Relaxed surfaces of Na2BeSiO4 (Pca21)

Miller indices refer to the conventional cell with roughly a = 9.9 Å, b = 4.9 Å, c = 13.9 Å. A slab's termination, or an adsorbate's site, needn't be the most stable one. Unless it was free, the lattice is the bulk crystal's, which may come from another functional.

A (010) slab with NH3 added as an adsorbate (16 Be, 3 H, 1 N, 32 Na, 64 O and 16 Si atoms), relaxed in r2SCAN with the first 42 atoms held:
132
Lattice="9.8376 0 0 0 13.8164 0 0 0 24.4912" pbc="T T F"
O 2.383 3.001 6.181
Na 9.284 6.071 6.214
O 2.536 9.908 6.181
Na 5.472 12.979 6.214
Na 5.787 6.485 6.361
Na 8.969 13.393 6.361
O 0.109 1.479 6.531
Be 0.781 2.751 6.52
Na 2.249 5.292 6.541
O 4.81 8.387 6.53
Be 4.138 9.659 6.52
Na 2.67 12.2 6.541
O 3.665 0.549 6.648
O 1.254 7.457 6.649
Si 3.495 2.084 6.797
Si 1.424 8.992 6.797
O 0.193 4.109 7.083
O 4.726 11.017 7.083
O 7.029 0.13 7.22
O 7.727 7.038 7.22
Na 7.885 2.278 7.47
Na 6.872 9.186 7.469
O 4.665 2.864 7.565
O 0.254 9.772 7.565
O 6.568 4.657 8.021
O 4.026 5.451 7.957
O 8.188 11.565 8.021
O 0.892 12.359 7.957
Si 5.072 4.277 8.44
Be 7.515 6.061 8.408
Si 9.684 11.185 8.44
Be 7.241 12.969 8.408
Na 0.155 0.883 8.677
Na 5.425 0.891 8.706
Si 0.19 4.304 8.73
Na 4.764 7.791 8.676
Na 9.331 7.799 8.707
Si 4.729 11.212 8.73
Be 2.862 5.75 8.971
Be 2.057 12.658 8.971
O 1.696 4.82 9.098
O 3.223 11.729 9.098
O 8.956 5.466 9.066
O 5.8 12.374 9.065
O 9.699 2.944 9.542
O 5.057 9.856 9.547
O 6.775 6.828 9.676
O 7.976 13.731 9.682
O 1.781 0.002 9.919
O 3.14 6.907 9.927
O 4.807 4.015 10.006
O 0.115 10.922 10.006
O 3.929 1.502 10.365
O 0.991 8.404 10.367
O 6.487 2.061 10.5
Na 7.513 4.116 10.538
O 8.266 8.974 10.488
Na 7.251 11.031 10.534
Si 7.502 0.863 10.927
Be 4.979 2.626 10.871
Si 7.253 7.776 10.919
Be 9.775 9.526 10.869
Si 2.599 0.88 11.046
Na 0.105 6.024 10.983
Na 5.029 6.075 11.048
Na 4.821 12.926 10.981
Na 9.733 12.993 11.046
Si 2.322 7.786 11.052
Be 0.06 2.551 11.161
Be 4.864 9.46 11.162
Na 2.551 4.131 11.412
Na 2.353 11.027 11.386
O 8.888 1.372 11.59
O 5.868 8.281 11.588
O 3.334 8.924 11.65
O 1.586 2.009 11.652
O 9.606 3.953 11.978
O 8.095 6.831 11.966
O 5.172 10.858 11.994
O 6.663 13.73 11.977
O 1.808 6.74 12.196
O 3.121 13.64 12.179
O 4.59 3.038 12.492
O 0.326 9.934 12.488
O 6.437 4.951 12.717
O 8.32 11.858 12.738
Be 7.726 5.724 12.924
Be 7.027 12.625 12.938
Na 5.128 0.953 13.248
O 3.939 5.528 13.197
O 0.99 12.43 13.161
Si 5.055 4.355 13.331
Na 9.63 7.828 13.28
Si 9.715 11.259 13.318
Na 0.306 0.825 13.399
Na 4.589 7.74 13.373
Be 2.539 12.994 13.546
Si 9.79 4.169 13.571
Be 2.369 6.08 13.582
Si 4.966 11.068 13.582
Na 2.585 2.435 14.017
O 1.471 4.598 13.954
O 8.777 5.384 14.046
Na 2.313 9.325 14.019
O 3.447 11.503 13.954
O 5.983 12.28 14.079
O 9.414 2.772 14.387
O 5.317 9.671 14.416
O 6.768 1.789 14.539
O 7.971 8.754 14.483
O 2.56 0.226 14.715
O 2.349 7.128 14.748
O 9.539 10.976 14.949
O 5.258 4.064 14.955
Si 8.229 2.014 15.305
Be 6.323 3.04 15.328
Si 6.542 8.95 15.303
Be 8.444 9.975 15.291
Na 4.242 12.997 15.574
Na 0.627 6.09 15.665
Na 4.158 6.215 15.681
Na 7.635 12.483 15.707
Na 0.805 13.108 15.682
O 8.845 0.618 15.765
Na 7.256 5.523 15.751
O 6.003 7.547 15.845
O 7.577 3.216 16.26
O 7.211 10.152 16.252
H 7.856 7.407 17.081
N 8.761 7.012 17.361
H 9.332 7.83 17.555
H 8.61 6.572 18.263

A (010) slab with NH3 added as an adsorbate (16 Be, 3 H, 1 N, 32 Na, 64 O and 16 Si atoms), relaxed in r2SCAN with the first 42 atoms held:
132
Lattice="9.8376 0 0 0 13.8164 0 0 0 24.4912" pbc="T T F"
O 2.383 3.001 6.181
Na 9.284 6.071 6.214
O 2.536 9.908 6.181
Na 5.472 12.979 6.214
Na 5.787 6.485 6.361
Na 8.969 13.393 6.361
O 0.109 1.479 6.531
Be 0.781 2.751 6.52
Na 2.249 5.292 6.541
O 4.81 8.387 6.53
Be 4.138 9.659 6.52
Na 2.67 12.2 6.541
O 3.665 0.549 6.648
O 1.254 7.457 6.649
Si 3.495 2.084 6.797
Si 1.424 8.992 6.797
O 0.193 4.109 7.083
O 4.726 11.017 7.083
O 7.029 0.13 7.22
O 7.727 7.038 7.22
Na 7.885 2.278 7.47
Na 6.872 9.186 7.469
O 4.665 2.864 7.565
O 0.254 9.772 7.565
O 6.568 4.657 8.021
O 4.026 5.451 7.957
O 8.188 11.565 8.021
O 0.892 12.359 7.957
Si 5.072 4.277 8.44
Be 7.515 6.061 8.408
Si 9.684 11.185 8.44
Be 7.241 12.969 8.408
Na 0.155 0.883 8.677
Na 5.425 0.891 8.706
Si 0.19 4.304 8.73
Na 4.764 7.791 8.676
Na 9.331 7.799 8.707
Si 4.729 11.212 8.73
Be 2.862 5.75 8.971
Be 2.057 12.658 8.971
O 1.696 4.82 9.098
O 3.223 11.729 9.098
O 8.96 5.468 9.065
O 5.799 12.374 9.067
O 9.697 2.939 9.531
O 5.051 9.855 9.547
O 6.776 6.801 9.681
O 7.963 13.756 9.67
O 1.791 0.012 9.911
O 4.807 4.029 10.008
O 3.15 6.882 9.957
O 0.118 10.915 10.004
O 3.934 1.522 10.408
O 1.017 8.397 10.355
O 6.484 2.09 10.539
Na 7.511 4.148 10.514
O 8.283 8.949 10.457
Na 7.25 11.008 10.562
Si 7.496 0.872 10.928
Be 4.973 2.663 10.887
Si 7.27 7.762 10.908
Be 9.783 9.508 10.868
Na 0.111 6.034 10.985
Na 4.816 12.908 10.996
Na 9.72 12.974 11.049
Si 2.592 0.882 11.055
Be 0.044 2.536 11.147
Na 5.022 6.078 11.061
Si 2.335 7.784 11.069
Be 4.871 9.465 11.168
Na 2.525 4.124 11.415
Na 2.336 11.028 11.378
O 8.891 1.357 11.587
O 5.89 8.289 11.563
O 1.572 2.011 11.651
O 3.35 8.913 11.671
O 9.543 3.943 11.942
O 8.104 6.817 11.965
O 5.182 10.854 11.999
O 6.66 13.734 11.969
O 1.8 6.764 12.231
O 3.105 13.638 12.184
O 4.539 3.148 12.517
O 0.3 9.892 12.473
O 8.312 11.848 12.722
O 6.327 5.108 12.834
Be 7.037 12.642 12.944
Be 7.69 5.761 12.962
O 0.986 12.37 13.141
Na 5.118 0.998 13.193
Na 9.66 7.779 13.337
Si 9.687 11.21 13.325
Na 0.281 0.76 13.407
Si 4.973 4.426 13.433
O 3.856 5.611 13.406
Na 4.873 7.706 13.421
Si 9.73 4.12 13.533
Be 2.517 12.96 13.547
Be 2.261 6.103 13.641
Si 4.994 11.076 13.592
O 1.416 4.55 13.913
Na 2.332 9.31 13.894
Na 2.53 2.389 13.993
O 3.464 11.49 13.957
O 8.727 5.323 14.064
O 5.984 12.314 14.074
O 9.386 2.723 14.352
O 5.409 9.717 14.436
O 6.722 1.803 14.512
O 8.005 8.614 14.543
O 2.508 0.199 14.712
O 2.012 7.114 14.867
O 9.531 10.92 14.934
O 5.219 4.051 15.027
Si 8.19 1.969 15.271
Be 6.304 3.03 15.346
Si 6.604 8.931 15.341
Be 8.715 9.676 15.527
Na 4.262 13.053 15.537
O 8.788 0.556 15.698
Na 7.027 5.572 15.66
Na 0.58 5.68 15.7
Na 3.98 6.382 15.736
Na 7.672 12.244 15.67
Na 0.762 13.038 15.659
O 5.881 7.556 15.765
H 0.815 8.199 15.972
O 7.586 3.183 16.248
O 7.314 10.014 16.36
N 0.133 8.768 16.527
H 0.681 9.395 17.107
H 9.469 8.162 17.168

A (010) slab (16 Be, 32 Na, 64 O and 16 Si atoms), relaxed in r2SCAN with the first 42 atoms held:
128
Lattice="9.8376 0 0 0 13.8164 0 0 0 24.4912" pbc="T T F"
O 2.383 3.001 6.181
Na 9.284 6.071 6.214
O 2.536 9.908 6.181
Na 5.472 12.979 6.214
Na 5.787 6.485 6.361
Na 8.969 13.393 6.361
O 0.109 1.479 6.531
Be 0.781 2.751 6.52
Na 2.249 5.292 6.541
O 4.81 8.387 6.53
Be 4.138 9.659 6.52
Na 2.67 12.2 6.541
O 3.665 0.549 6.648
O 1.254 7.457 6.649
Si 3.495 2.084 6.797
Si 1.424 8.992 6.797
O 0.193 4.109 7.083
O 4.726 11.017 7.083
O 7.029 0.13 7.22
O 7.727 7.038 7.22
Na 7.885 2.278 7.47
Na 6.872 9.186 7.469
O 4.665 2.864 7.565
O 0.254 9.772 7.565
O 6.568 4.657 8.021
O 4.026 5.451 7.957
O 8.188 11.565 8.021
O 0.892 12.359 7.957
Si 5.072 4.277 8.44
Be 7.515 6.061 8.408
Si 9.684 11.185 8.44
Be 7.241 12.969 8.408
Na 0.155 0.883 8.677
Na 5.425 0.891 8.706
Si 0.19 4.304 8.73
Na 4.764 7.791 8.676
Na 9.331 7.799 8.707
Si 4.729 11.212 8.73
Be 2.862 5.75 8.971
Be 2.057 12.658 8.971
O 1.696 4.82 9.098
O 3.223 11.729 9.098
O 8.957 5.466 9.065
O 5.799 12.375 9.065
O 9.698 2.946 9.544
O 5.058 9.854 9.544
O 6.78 6.822 9.682
O 7.977 13.731 9.681
O 1.778 0.002 9.921
O 3.14 6.911 9.92
O 4.806 4.015 10.007
O 0.113 10.923 10.007
O 3.927 1.5 10.368
O 0.992 8.408 10.368
O 6.489 2.063 10.491
Na 7.509 4.123 10.535
O 8.268 8.971 10.491
Na 7.247 11.031 10.535
Si 7.501 0.866 10.923
Be 4.982 2.621 10.87
Si 7.255 7.773 10.924
Be 9.774 9.529 10.87
Si 2.594 0.88 11.048
Na 0.101 6.025 10.982
Si 2.325 7.788 11.048
Na 4.817 12.934 10.981
Na 5.027 6.079 11.05
Na 9.729 12.988 11.05
Be 0.054 2.552 11.162
Be 4.864 9.46 11.162
Na 2.561 4.123 11.397
Na 2.355 11.03 11.395
O 8.886 1.373 11.59
O 5.869 8.281 11.589
O 1.583 2.013 11.653
O 3.336 8.921 11.652
O 9.585 3.957 11.981
O 8.096 6.83 11.976
O 5.171 10.866 11.98
O 6.66 13.738 11.975
O 1.808 6.732 12.182
O 3.111 13.641 12.183
O 4.6 3.029 12.491
O 0.318 9.937 12.491
O 6.44 4.955 12.741
O 8.316 11.863 12.741
Be 7.731 5.726 12.939
Be 7.024 12.634 12.938
O 3.935 5.518 13.18
O 0.983 12.425 13.179
Na 5.122 0.936 13.27
Si 5.051 4.348 13.331
Na 9.637 7.843 13.271
Si 9.704 11.256 13.331
Na 0.293 0.816 13.404
Na 4.626 7.724 13.403
Si 9.784 4.162 13.571
Be 2.383 6.079 13.553
Si 4.972 11.071 13.571
Be 2.535 12.987 13.554
O 1.47 4.586 13.945
O 3.448 11.494 13.945
Na 2.582 2.414 14.009
Na 2.336 9.324 14.01
O 8.781 5.384 14.072
O 5.974 12.293 14.071
O 9.413 2.768 14.387
O 5.342 9.676 14.387
O 6.761 1.793 14.545
O 7.996 8.701 14.546
O 2.564 0.213 14.726
O 2.352 7.123 14.725
O 5.239 4.06 14.957
O 9.517 10.968 14.957
Si 8.222 2.022 15.308
Be 6.316 3.045 15.33
Si 6.535 8.93 15.307
Be 8.441 9.953 15.331
Na 0.692 6.045 15.596
Na 4.225 12.952 15.595
Na 7.13 5.564 15.71
Na 4.121 6.2 15.695
Na 7.625 12.472 15.709
Na 0.797 13.106 15.695
O 8.836 0.625 15.772
O 5.921 7.534 15.771
O 7.576 3.24 16.248
O 7.179 10.149 16.248
